Relaxed surfaces of Hf3Nb2Sb3 (I4cm)

Miller indices refer to the conventional cell with roughly a = 7.2 Å, c = 12.9 Å. A slab's termination, or an adsorbate's site, needn't be the most stable one. Unless it was free, the lattice is the bulk crystal's, which may come from another functional.

A (112) slab (18 Hf, 12 Nb and 18 Sb atoms), relaxed in r2SCAN with the first 16 atoms held:
48
Lattice="8.1634 0 0 0 10.2307 0 0 0 25.8796" pbc="T T F"
Nb 0.877 2.558 11.487
Sb 7.48 0 11.61
Sb 3.371 1.042 11.588
Sb 3.371 4.073 11.588
Sb 7.48 5.115 11.61
Hf 5.974 2.558 11.675
Sb 2.421 7.673 12.769
Hf 4.994 6.11 12.893
Hf 4.994 9.236 12.893
Nb 7.694 7.673 13.161
Hf 1.706 0 13.531
Hf 1.706 5.115 13.531
Hf 4.015 2.558 14.112
Nb 6.765 1.074 14.317
Nb 6.765 4.041 14.317
Sb 1.115 2.558 14.393
Sb 6.532 6.175 7.362
Sb 6.532 9.171 7.362
Sb 2.483 5.157 7.71
Sb 2.483 10.19 7.71
Nb 4.032 7.673 7.895
Hf 0.966 7.673 7.954
Sb 5.715 2.558 8.532
Hf 8.102 0.925 8.943
Hf 8.102 4.19 8.943
Nb 2.505 2.558 9.213
Hf 4.864 5.127 9.464
Hf 4.864 10.219 9.464
Hf 7.145 7.673 10.091
Nb 1.75 6.159 10.401
Nb 1.75 9.187 10.401
Sb 4.318 7.673 10.534
Sb 4.348 5.126 15.512
Sb 4.348 10.221 15.512
Sb 0.157 6.142 15.626
Hf 2.795 7.673 15.563
Sb 0.157 9.204 15.626
Nb 5.855 7.673 15.729
Hf 1.955 0.926 16.793
Nb 4.789 2.558 16.844
Hf 1.955 4.19 16.793
Sb 7.637 2.558 17.548
Hf 6.547 5.17 17.511
Hf 6.547 10.176 17.511
Nb 3.744 6.348 18.002
Hf 1.093 7.673 18.018
Nb 3.744 8.998 18.002
Sb 6.259 7.673 18.879

A (310) slab (30 Hf, 20 Nb and 30 Sb atoms), relaxed in r2SCAN:
80
Lattice="12.7238 0 0 -6.3619 11.4383 0 0 0 25.1113" pbc="T T F"
Sb 6.62 5.109 6.741
Sb -4.002 9.355 6.933
Sb 0.158 2.307 7.237
Sb -0.798 6.472 7.333
Hf 6.107 8.892 7.841
Sb 5.909 0.645 7.889
Hf 9.036 6.466 7.908
Hf 8.189 2.871 8.032
Sb 3.289 9.258 7.978
Nb 4.319 6.333 8.145
Nb 4.911 3.418 8.229
Hf -1.494 9.212 8.197
Hf 2.472 0.528 8.401
Hf 2.147 4.213 8.442
Nb 10.773 0.733 8.465
Nb -1.848 4.059 8.708
Sb 6.585 6.899 9.7
Hf 2.128 7.186 9.827
Sb 6.464 10.882 9.764
Hf 1.91 11.142 9.792
Nb -1.831 6.871 10.074
Hf 0.032 2.255 10.158
Hf 6.396 2.364 10.348
Hf -3.984 8.908 10.273
Sb 0.255 5.053 10.395
Nb -1.938 11.179 10.353
Sb 9.601 2.244 10.491
Sb 3.323 2.445 10.45
Hf 8.514 4.921 10.553
Nb 4.563 5.081 10.597
Sb -0.004 8.981 10.613
Nb 4.515 8.805 10.658
Nb 10.851 0.114 11.955
Hf 2.12 0.235 11.96
Sb 6.477 0.237 12.186
Nb -1.78 4.217 12.249
Hf 2.166 4.136 12.512
Sb 6.527 4.119 12.547
Sb -3.248 6.863 12.556
Hf -0.009 6.863 12.556
Sb 3.28 6.863 12.556
Hf 6.369 6.863 12.556
Hf 2.166 9.59 12.599
Sb 6.527 9.607 12.564
Sb 0.115 2.051 12.925
Nb -1.78 9.509 12.862
Hf 8.482 2.053 13.151
Nb 4.489 2.174 13.156
Sb -0.004 4.745 14.498
Nb 4.515 4.921 14.453
Nb 4.563 8.645 14.514
Sb 3.239 0.044 14.621
Hf -4.209 8.805 14.559
Sb 0.255 8.673 14.716
Sb 3.323 11.281 14.661
Nb 10.786 2.547 14.758
Hf 8.74 4.817 14.838
Hf 6.396 11.362 14.763
Hf 6.394 0.033 14.954
Nb -1.831 6.855 15.037
Hf 1.91 2.584 15.32
Sb 6.464 2.844 15.348
Hf 2.128 6.539 15.284
Sb 6.585 6.827 15.411
Nb -1.848 9.667 16.403
Nb 4.411 1.554 16.646
Hf 8.834 1.76 16.71
Hf 2.147 9.513 16.669
Hf -1.494 4.514 16.915
Nb 4.911 10.308 16.882
Nb 4.319 7.392 16.966
Sb 3.289 4.468 17.134
Hf -4.534 10.855 17.08
Sb -0.453 1.643 17.222
Hf -3.687 7.26 17.204
Hf 6.107 4.834 17.271
Sb -0.798 7.254 17.778
Sb 0.158 11.419 17.874
Sb 8.722 4.371 18.178
Sb 6.62 8.617 18.37

A (101) slab (12 Hf, 8 Nb and 12 Sb atoms), relaxed in r2SCAN with the first 13 atoms held:
32
Lattice="7.2342 0 0 -3.6171 7.3183 0 0 0 27.4698" pbc="T T F"
Sb -1.072 6.806 11.507
Nb 4.666 4.322 11.816
Sb 0 2.813 12.165
Hf 4.723 1.282 12.566
Sb 2.545 6.078 12.788
Nb 2.568 3.285 13.64
Hf 0 5.479 13.681
Hf 1.105 0.587 13.789
Sb 4.689 5.018 14.652
Nb -1.049 2.534 14.961
Sb 3.617 1.025 15.31
Hf 2.512 6.812 15.711
Sb 1.072 4.29 15.933
Sb 0.96 1.403 8.105
Hf 0.843 4.358 8.101
Nb -1.37 5.979 8.922
Sb 4.568 0.283 8.965
Sb 3.549 4.479 9.058
Hf -1.302 2.791 9.599
Hf 3.533 7.169 10.385
Hf 2.428 2.25 10.564
Nb 0.984 5.042 10.696
Hf -1.035 6.113 16.781
Hf 3.655 3.694 16.923
Nb 1.104 1.579 17.007
Nb 4.749 0.943 18.017
Sb -1.099 3.552 18.343
Sb 3.77 6.415 18.381
Hf 1.297 5.1 18.667
Sb 2.726 2.522 19.448
Nb -0.86 6.962 19.384
Hf 0.127 1.541 19.721

A (001) slab (12 Hf, 8 Nb and 12 Sb atoms), relaxed in r2SCAN with the first 12 atoms held:
32
Lattice="7.2342 0 0 0 7.2342 0 0 0 25.6406" pbc="T T F"
Hf 0 0 11.699
Hf 3.617 3.617 11.699
Sb 2.545 1.072 11.779
Sb 6.162 2.545 11.779
Sb 1.072 4.689 11.779
Sb 4.689 6.162 11.779
Hf 4.723 1.105 13.862
Hf 1.105 2.512 13.862
Hf 6.129 4.723 13.862
Hf 2.512 6.129 13.862
Sb 0 0 14.994
Sb 3.617 3.617 14.994
Hf 2.546 1.071 7.643
Hf 6.163 2.546 7.643
Hf 1.071 4.688 7.643
Hf 4.688 6.163 7.643
Sb 0 0 8.625
Sb 3.617 3.617 8.625
Nb 4.689 1.072 9.673
Nb 1.072 2.545 9.673
Nb 6.162 4.689 9.673
Nb 2.545 6.162 9.673
Nb 2.54 1.077 16.146
Nb 6.157 2.54 16.146
Nb 1.077 4.694 16.146
Nb 4.694 6.157 16.146
Hf 0 0 17.853
Hf 3.617 3.617 17.853
Sb 4.681 1.064 18.344
Sb 1.064 2.553 18.344
Sb 6.17 4.681 18.344
Sb 2.553 6.17 18.344

A (112) slab (18 Hf, 12 Nb and 18 Sb atoms), relaxed in r2SCAN with the first 16 atoms held:
48
Lattice="8.1634 0 0 0 10.2307 0 0 0 25.8654" pbc="T T F"
Sb 0.668 7.673 11.487
Hf 3.242 6.11 11.611
Hf 3.242 9.236 11.611
Nb 5.942 7.673 11.878
Hf 8.117 0 12.249
Hf 8.117 5.115 12.249
Hf 2.262 2.558 12.829
Nb 5.012 1.074 13.034
Nb 5.012 4.041 13.034
Sb 7.526 2.558 13.111
Nb 4.083 7.673 14.19
Sb 2.522 0 14.314
Sb 2.522 5.115 14.314
Sb 6.576 6.157 14.292
Sb 6.576 9.189 14.292
Hf 1.016 7.673 14.379
Sb 3.84 2.558 7.1
Hf 6.402 1.047 7.84
Hf 6.402 4.068 7.84
Nb 0.767 2.558 8.056
Hf 3.366 0.034 8.312
Hf 3.366 5.081 8.312
Sb 2.292 7.673 8.482
Hf 5.327 7.673 8.969
Nb 8.037 6.071 9.29
Nb 8.037 9.275 9.29
Hf 4.189 2.558 10.226
Nb 7.296 2.558 10.243
Sb 1.663 1.017 10.267
Sb 1.663 4.099 10.267
Sb 5.648 0.03 10.416
Sb 5.648 5.086 10.416
Sb 5.557 2.558 15.382
Hf 0.029 0.995 15.514
Hf 0.029 4.121 15.514
Nb 2.782 2.558 15.96
Hf 4.919 5.126 16.347
Hf 4.919 10.22 16.347
Hf 7.26 7.673 16.81
Nb 1.916 6.077 16.867
Nb 1.916 9.269 16.867
Sb 4.201 7.673 17.376
Nb 0.932 2.558 17.788
Hf 5.915 2.558 18.081
Sb 7.485 0.06 18.213
Sb 7.485 5.056 18.213
Sb 3.284 0.993 18.539
Sb 3.284 4.122 18.539

A (213) slab (24 Hf, 16 Nb and 24 Sb atoms), relaxed in r2SCAN with the first 30 atoms held:
64
Lattice="8.1634 0 0 3.2054 15.8554 0 0 0 24.5769" pbc="T T F"
Hf 4.994 4.079 10.278
Sb 3.371 9.404 10.313
Nb 9.97 14.702 10.39
Hf 4.015 0.334 10.565
Hf 1.706 2.956 10.646
Sb 2.421 5.623 10.551
Nb 9.041 10.896 10.596
Sb 1.115 0.264 10.837
Hf 5.974 10.849 10.778
Nb 7.694 5.524 10.93
Nb 6.765 1.719 11.136
Hf 4.994 7.105 11.065
Sb 3.371 12.338 11.075
Sb 7.48 13.341 11.358
Hf 1.706 7.907 11.932
Sb 4.274 2.437 12.645
Sb 8.329 3.451 12.885
Hf 4.994 13.981 12.851
Nb 6.765 8.749 12.963
Hf 4.015 10.236 13.137
Sb 10.584 15.525 13.124
Nb 5.835 4.943 13.168
Hf 9.87 12.858 13.218
Hf 2.769 4.896 13.351
Sb 9.279 10.166 13.409
Nb 7.694 15.427 13.503
Hf 1.789 1.151 13.637
Sb 8.329 6.385 13.648
Nb 6.765 11.621 13.709
Sb 4.274 7.388 13.931
Sb 10.627 14.353 7.542
Sb 6.522 15.436 7.501
Sb 5.647 11.564 7.693
Sb 4.145 6.195 7.801
Hf 8.144 10.013 7.95
Sb 3.322 2.547 8.205
Nb 1.521 4.788 8.174
Hf 7.1 6.371 8.226
Hf 5.069 8.84 8.189
Nb 0.772 0.907 8.29
Hf 5.893 0.881 8.406
Nb 2.509 11.524 8.462
Hf 8.081 13.118 8.53
Sb 7.375 3.372 8.674
Nb 1.694 7.704 8.852
Hf 4.85 13.875 9.221
Sb 7.438 8.412 10.211
Hf 6.724 1.967 14.657
Hf 1.704 7.927 15.313
Nb 3.755 2.725 15.399
Sb 4.531 12.444 15.362
Nb 6.009 14.896 15.426
Nb 5.108 9.57 15.546
Hf 1.019 4.281 15.673
Hf 10.96 14.826 15.73
Hf 6.635 7.089 15.805
Sb 8.425 12.987 15.855
Hf 7.703 9.966 15.991
Nb 3.655 5.763 16.067
Hf 2.384 10.789 16.091
Sb 6.079 4.279 16.246
Sb 5.14 0.398 16.473
Sb 1.153 1.376 16.476
Sb 3.414 8.335 17.576

A (215) slab (36 Hf, 24 Nb and 36 Sb atoms), relaxed in r2SCAN with the first 35 atoms held:
96
Lattice="13.0885 0 0 -3.0923 12.7179 0 0 0 26.8157" pbc="T T F"
Sb 6.192 6.03 11.315
Sb 3.601 3.114 11.5
Hf -1.681 7.665 11.536
Sb 2.479 10.396 11.731
Hf 8.797 4.802 11.758
Hf 5.243 0.623 11.924
Hf 13.06 0.023 12.142
Hf -0.459 10.477 12.147
Nb 10.543 2.268 12.337
Nb 4.872 12.034 12.497
Sb 7.57 2.28 12.732
Nb 1.193 7.889 12.757
Nb 11.703 4.937 12.917
Sb 6.415 9.589 12.908
Hf 1.97 4.624 13.142
Sb 3.823 6.673 13.093
Sb 0.195 2.514 13.315
Hf 5.409 4.149 13.536
Sb 7.599 12.316 13.5
Sb 9.57 6.881 13.732
Hf 2.799 1.286 13.758
Hf 9.242 9.825 13.925
Hf 6.631 6.962 14.147
Hf 3.97 9.225 14.142
Nb 1.453 11.47 14.337
Nb -1.126 8.518 14.497
Sb -1.52 11.482 14.732
Nb 8.284 4.373 14.757
Nb 5.705 1.421 14.917
Sb 0.417 6.073 14.908
Hf 9.061 1.108 15.142
Sb 10.914 3.157 15.093
Sb 4.193 11.716 15.315
Hf 12.5 0.633 15.536
Sb 1.602 8.8 15.501
Sb 2.4 9.935 7.377
Sb 4.437 4.815 7.788
Hf 0.307 2.083 7.863
Hf 7.891 11.767 7.972
Hf 1.502 4.804 8.329
Hf -0.84 6.804 8.298
Hf 3.899 7.685 8.286
Sb 6.322 9.272 8.589
Sb -1.109 9.636 8.597
Sb 8.469 3.86 8.67
Nb 6.714 6.382 8.746
Nb 9.111 9.333 8.669
Sb 5.925 0.939 8.837
Nb 3.035 2.344 8.835
Hf 0.875 11.629 9.05
Sb 9.601 6.609 9.242
Nb -2.621 12.155 9.165
Hf 4.181 11.129 9.515
Hf 11.282 4.191 9.796
Hf 1.348 8.425 9.809
Sb 11.444 1.24 9.853
Hf 5.961 3.55 10.023
Hf 8.495 1.294 10.179
Nb 3.322 5.778 10.394
Nb 0.844 2.821 10.549
Nb 7.246 11.324 10.686
Sb 0.434 5.794 10.818
Sb 2.481 0.359 10.902
Nb 4.606 8.515 10.98
Hf 7.976 8.151 11.09
Sb 9.941 10.149 11.151
Sb 3.629 3.347 15.659
Hf 3.269 6.271 15.849
Hf 6.862 10.547 15.776
Hf 0.736 3.429 16.04
Hf 11.053 5.695 16.241
Nb 8.538 7.756 16.447
Sb 5.607 7.947 16.54
Nb 2.522 0.788 16.71
Nb 5.948 4.983 16.672
Nb 9.865 10.672 16.944
Sb 7.545 2.55 17.143
Hf -0.091 10.356 17.138
Hf 3.537 9.732 17.426
Sb -1.802 8.186 17.537
Hf 1.01 6.853 17.738
Hf 10.515 2.766 17.752
Sb 1.911 12.254 17.771
Sb 8.752 5.245 17.908
Hf 4.937 12.467 17.91
Sb 7.799 12.567 17.941
Nb 0.256 1.477 18.126
Hf 4.895 2.341 18.107
Nb 2.641 4.311 18.134
Nb 6.334 9.852 18.446
Nb 3.834 6.99 18.545
Sb -0.276 4.318 18.679
Hf 6.801 6.966 19.025
Sb -1.538 11.908 19.051
Sb 8.883 8.96 19.275
Sb 5.089 4.692 19.639

A (213) slab (24 Hf, 16 Nb and 24 Sb atoms), relaxed in r2SCAN with the first 29 atoms held:
64
Lattice="8.1634 0 0 3.2054 15.8554 0 0 0 24.7154" pbc="T T F"
Sb 2.522 4.441 10.785
Hf 0.036 0.13 10.991
Sb 6.576 5.455 11.025
Nb 5.012 10.753 11.103
Sb 5.626 1.674 11.264
Nb 4.083 6.948 11.308
Hf 10.425 12.241 11.277
Hf 8.117 14.862 11.358
Hf 9.179 6.9 11.491
Sb 7.526 12.17 11.549
Nb 2.736 1.576 11.643
Hf 8.2 3.156 11.777
Sb 6.576 8.389 11.788
Nb 5.012 13.625 11.849
Sb 2.522 9.392 12.071
Hf 4.912 3.958 12.645
Sb 10.685 14.343 13.357
Hf 8.2 10.032 13.563
Sb 6.576 15.357 13.598
Nb 1.807 4.8 13.675
Hf 7.22 6.288 13.849
Sb 5.626 11.576 13.836
Nb 0.877 0.994 13.881
Hf 4.912 8.909 13.931
Hf 5.974 0.947 14.063
Sb 4.321 6.217 14.122
Nb 2.736 11.478 14.215
Hf 8.2 13.058 14.349
Sb 3.371 2.436 14.36
Sb 5.661 3.437 6.886
Sb 9.748 11.479 8.238
Sb 5.663 10.407 8.256
Sb 8.798 7.461 8.445
Nb 4.441 1.37 8.62
Hf 7.838 4.695 8.631
Hf 3.288 6.143 8.585
Hf 7.118 1.728 8.667
Sb 9.709 14.646 8.88
Hf 1.755 2.286 9.046
Nb 7.271 12.783 8.989
Hf 4.154 12.783 9.115
Nb 5.735 7.597 9.182
Hf 3.089 9.147 9.227
Sb 5.724 15.259 9.447
Nb 4.909 3.858 9.577
Hf 8.057 9.896 9.92
Nb 1.904 7.753 14.406
Sb 7.486 3.431 14.496
Hf 4.977 13.852 15.368
Hf 5.106 4.057 16.006
Sb 7.702 8.443 16.056
Nb 9.157 10.973 16.138
Nb 10.172 14.667 16.105
Hf 4.219 0.343 16.394
Hf 1.574 3.027 16.429
Nb 7.912 5.423 16.419
Sb 3.385 9.306 16.469
Hf 6.007 10.902 16.456
Nb 6.884 1.712 16.642
Hf 5.273 7.088 16.596
Sb 2.588 5.646 16.934
Sb 1.158 0.277 17.005
Sb 3.366 12.337 17.212
Sb 7.569 13.305 17.193
